Relaxed crystal structures

SmY15O24 (C2), relaxed in r2SCAN:
{"group": "C2", "cell": {"a": 15.013, "b": 10.635, "c": 10.627, "beta": 134.92}, "sites": [["Sm", "2a", 0, -0.0001, 0], ["Y", "2a", 0, 0.5011, 0], ["Y", "2b", 0, 0.4357, 0.5], ["Y", "2b", 0, 0.936, 0.5], ["Y", "4c", 0.0332, 0.2192, 0.7827], ["Y", "4c", 0.0324, 0.7173, 0.2833], ["Y", "4c", 0.249, 0.2172, 0.748], ["Y", "4c", 0.2491, 0.4678, 0.5308], ["Y", "4c", 0.2493, 0.7192, 0.749], ["Y", "4c", 0.2497, 0.4686, 0.0327], ["O", "4c", 0.109, 0.0883, 0.7073], ["O", "4c", 0.1094, 0.3486, 0.0112], ["O", "4c", 0.1092, 0.5884, 0.5112], ["O", "4c", 0.1119, 0.8452, 0.2128], ["O", "4c", 0.1188, 0.3171, 0.4786], ["O", "4c", 0.1202, 0.6204, 0.98], ["O", "4c", 0.1198, 0.8173, 0.7607], ["O", "4c", 0.1222, 0.1212, 0.266], ["O", "4c", 0.1512, 0.5764, 0.2812], ["O", "4c", 0.1513, 0.8591, 0.5218], ["O", "4c", 0.1526, 0.3592, 0.7822], ["O", "4c", 0.1541, 0.0806, 0.0226]]}

SmScO3 (Pnma), relaxed in r2SCAN:
{"group": "Pnma", "cell": {"a": 5.774, "b": 7.966, "c": 5.513}, "sites": [["Sm", "4c", 0.0603, 0.25, 0.4825], ["Sc", "4a", 0, 0, 0], ["O", "4c", 0.4542, 0.25, 0.6167], ["O", "8d", 0.1971, 0.5612, 0.6952]]}

SmAl3(BO3)4 (R32), relaxed in r2SCAN:
{"group": "R32", "cell": {"a": 9.318, "c": 7.271}, "sites": [["Sm", "3a", 0, 0, 0], ["Al", "9d", 0.5561, 0, 0], ["B", "3b", 0, 0, 0.5], ["B", "9e", 0.4419, 0, 0.5], ["O", "9e", 0.5904, 0, 0.5], ["O", "9e", 0.8513, 0, 0.5], ["O", "18f", 0.0336, 0.2192, 0.1908]]}

Ba3Sm2WO9 (Immm), relaxed in r2SCAN:
{"group": "Immm", "cell": {"a": 6.14, "b": 8.711, "c": 18.378}, "sites": [["Ba", "4g", 0, 0.2432, 0], ["Ba", "8l", 0, 0.2618, 0.3394], ["Sm", "2b", 0, 0.5, 0.5], ["Sm", "2c", 0.5, 0.5, 0], ["Sm", "4i", 0, 0, 0.1742], ["W", "4j", 0.5, 0, 0.3357], ["O", "4h", 0, 0.2472, 0.5], ["O", "8l", 0, 0.2765, 0.1683], ["O", "8m", 0.2538, 0, 0.0922], ["O", "8m", 0.274, 0, 0.2638], ["O", "8m", 0.2802, 0, 0.4113]]}

Ba3Sm2WO9 (P-3m1), relaxed in r2SCAN:
{"group": "P-3m1", "cell": {"a": 6.154, "c": 7.465}, "sites": [["W", "1a", 0, 0, 0], ["Sm", "2d", "1/3", "2/3", 0.3215], ["Ba", "1b", 0, 0, 0.5], ["Ba", "2d", "1/3", "2/3", 0.8069], ["O", "3f", 0.5, 0, 0.5], ["O", "6i", 0.1479, 0.8521, 0.1482]]}

Sm11Y5O24 (P1), relaxed in r2SCAN:
{"group": "P1", "cell": {"a": 9.375, "b": 9.376, "c": 9.388, "alpha": 109.48, "beta": 109.48, "gamma": 109.39}, "sites": [["Sm", "1a", 0, 0, 0], ["Sm", "1a", 0.0032, 0.5005, 0.5], ["Sm", "1a", 0.0327, 0.8121, 0.2823], ["Sm", "1a", 0.2518, 0.2819, 0.53], ["Sm", "1a", 0.2583, 0.7848, 0.037], ["Sm", "1a", 0.2842, 0.0316, 0.812], ["Sm", "1a", 0.5331, 0.3137, 0.2812], ["Sm", "1a", 0.7186, 0.5307, 0.751], ["Sm", "1a", 0.7446, 0.7822, 0.5294], ["Sm", "1a", 0.7522, 0.2781, 0.0306], ["Sm", "1a", 0.9715, 0.252, 0.7811], ["Y", "1a", 0.2224, 0.5335, 0.2508], ["Y", "1a", 0.4698, 0.7492, 0.7821], ["Y", "1a", 0.5017, 0.0616, 0.5631], ["Y", "1a", 0.5022, 0.5651, 0.0635], ["Y", "1a", 0.7818, 0.0302, 0.312], ["O", "1a", 0.0056, 0.0514, 0.2606], ["O", "1a", 0.0189, 0.0202, 0.7566], ["O", "1a", 0.0207, 0.2899, 0.5683], ["O", "1a", 0.2163, 0.7513, 0.7642], ["O", "1a", 0.2269, 0.5135, 0.9934], ["O", "1a", 0.2447, 0.0422, 0.5609], ["O", "1a", 0.27, 0.5275, 0.5016], ["O", "1a", 0.2807, 0.0522, 0.0721], ["O", "1a", 0.2981, 0.8111, 0.3078], ["O", "1a", 0.4768, 0.5406, 0.297], ["O", "1a", 0.4811, 0.2653, 0.4898], ["O", "1a", 0.4889, 0.513, 0.8043], ["O", "1a", 0.5129, 0.3159, 0.0189], ["O", "1a", 0.5226, 0.0054, 0.7861], ["O", "1a", 0.5283, 0.824, 0.0621], ["O", "1a", 0.7059, 0.013, 0.5144], ["O", "1a", 0.7172, 0.793, 0.773], ["O", "1a", 0.7386, 0.2352, 0.2595], ["O", "1a", 0.7584, 0.3172, 0.7996], ["O", "1a", 0.7771, 0.7692, 0.2888], ["O", "1a", 0.793, 0.5552, 0.5439], ["O", "1a", 0.983, 0.5494, 0.2704], ["O", "1a", 0.9835, 0.7388, 0.0027], ["O", "1a", 0.9998, 0.2578, 0.0479]]}
